Relaxed structures from a DFT study of the aqueous cleavage of the Ge-Si bond of Ge(SiH3)(OH)2-SiH3 (a cluster model of SiGe) by H2F3⁻; 3 further explicit waters

They can include metastable forms and fragments. Learned potentials proposed many of the starting structures.

The reactants' complex (3 F, 1 Ge, 16 H, 5 O and 2 Si atoms, charge -1, singlet), relaxed in B3LYP-D4 in a continuum of water:
27
pbc="F F F"
O 0.105 -1.07 -0.642
Ge 0.263 -0.88 1.17
O 0.512 0.9 1.49
Si -1.879 -1.572 2.02
Si 2.323 -1.894 1.885
F 1.851 0.343 -2.107
F 0.527 2.018 -2.939
F -1.521 2.473 0.601
O 2.814 1.64 0.117
O -2.317 -0.638 -1.705
O -1.823 1.986 -1.704
H 0.802 -0.59 -1.154
H -0.249 1.453 1.2
H -2.901 -0.568 1.634
H -2.229 -2.898 1.455
H -1.798 -1.664 3.499
H 3.381 -1.607 0.885
H 2.712 -1.349 3.209
H 2.121 -3.361 1.99
H 1.164 1.216 -2.553
H -1.652 2.261 -0.434
H 2.589 1.177 -0.717
H 2.022 1.472 0.674
H -2.37 -1.047 -2.582
H -1.413 -0.869 -1.358
H -2.081 1.022 -1.763
H -0.951 2.044 -2.17

The products' complex (3 F, 1 Ge, 16 H, 5 O and 2 Si atoms, charge -1, singlet), relaxed in B3LYP-D4 in a continuum of water:
27
pbc="F F F"
O -1.073 1.453 1.228
Ge 0.351 1.405 0.151
O 1.738 0.639 0.948
Si 0.801 3.477 -0.95
Si 2.422 -0.984 -2.612
F -0.15 0.188 -1.101
F -2.748 -1.856 1.573
F -1.393 -0.593 2.924
O 0.929 -1.701 2.019
O -3.471 0.413 0.067
O -0.665 -2.429 -0.183
H -1.113 0.714 1.889
H 1.496 -0.239 1.363
H -0.444 3.871 -1.645
H 1.178 4.458 0.092
H 1.907 3.234 -1.901
H 3.613 -1.485 -3.347
H 2.283 -1.745 -1.349
H 2.611 0.457 -2.321
H -2.112 -1.259 2.248
H 0.163 -1.337 2.514
H 0.5 -2.096 1.225
H 1.221 -1.179 -3.458
H -2.684 0.911 0.369
H -3.36 -0.449 0.511
H -0.528 -1.562 -0.61
H -1.473 -2.306 0.356

An intermediate (3 F, 1 Ge, 16 H, 5 O and 2 Si atoms, charge -1, singlet), relaxed in B3LYP-D4 in a continuum of water:
27
pbc="F F F"
O 0.756 -0.661 -0.687
Ge -1.166 -1.509 0.396
O 0.112 -2.211 1.511
Si -1.759 0.757 0.921
Si -1.37 -2.705 -1.674
F -2.579 -2.339 1.318
F 0.465 3.507 -1.561
F 1.942 3.363 0.174
O 1.247 -0.238 3.114
O 2.448 0.873 0.845
O -0.12 1.114 -2.546
H 0.056 2.021 -2.191
H -0.303 -2.881 2.078
H -0.569 1.636 0.956
H -2.7 1.239 -0.123
H -2.444 0.776 2.238
H -0.247 -3.672 -1.77
H -2.66 -3.437 -1.719
H -1.304 -1.755 -2.811
H 1.378 -0.149 -0.111
H 1.196 3.441 -0.697
H 1.722 0.245 2.404
H 0.825 -0.978 2.624
H 2.292 1.821 0.598
H 3.393 0.714 0.702
H 0.474 -0.018 -1.39
H -1.085 1.045 -2.601

An intermediate (3 F, 1 Ge, 16 H, 5 O and 2 Si atoms, charge -1, singlet), relaxed in B3LYP-D4 in a continuum of water:
27
pbc="F F F"
O -1.135 1.106 -0.055
Ge 0.121 1.392 1.18
O 1.725 0.971 0.495
Si -0.43 0.459 3.316
Si -0.855 1.795 -3.287
F 0.233 3.18 1.243
F 1.549 -2.788 1.383
F 2.597 -0.905 2.169
O 1.301 -0.434 -1.822
O -2.079 -1.436 0.038
O 0.193 -2.409 -0.67
H 0.641 -1.617 -1.178
H 2.176 0.322 1.09
H -1.731 1.041 3.717
H -0.524 -1.004 3.132
H 0.646 0.835 4.258
H -1.484 1.018 -4.436
H -1.906 2.892 -3.18
H 0.174 2.574 -4.097
H -0.874 1.269 -1.018
H 2.105 -1.8 1.806
H 0.595 0.144 -2.217
H 1.577 0.086 -1.026
H -2.776 -1.572 -0.622
H -1.845 -0.472 -0.012
H 0.741 -2.572 0.182
H -0.737 -2.077 -0.389

An intermediate (3 F, 1 Ge, 16 H, 5 O and 2 Si atoms, charge -1, singlet), relaxed in B3LYP-D4 in a continuum of water:
27
pbc="F F F"
O 0.163 -1.405 0.544
Ge -0.805 -0.466 -0.727
O 0.466 -1.032 -2.1
Si -2.709 -1.663 -1.537
Si -0.462 1.899 -0.909
F -2.02 0.042 0.915
F 2.853 0.305 -1.449
F 0.824 -3.36 -2.441
O -0.749 0.967 3.015
O 1.842 1.687 2.524
O 2.549 -0.297 0.831
H 1.673 -0.78 0.78
H 1.332 -0.588 -1.992
H -3.085 -2.696 -0.539
H -3.843 -0.719 -1.705
H -2.44 -2.325 -2.84
H -1.792 2.552 -1.022
H 0.227 2.422 0.295
H 0.337 2.247 -2.112
H -0.314 -1.355 1.388
H 0.674 -2.329 -2.281
H -1.279 1.687 3.387
H -1.258 0.649 2.222
H 0.889 1.466 2.689
H 1.819 2.535 2.056
H 2.748 0.077 -0.419
H 2.36 0.479 1.426
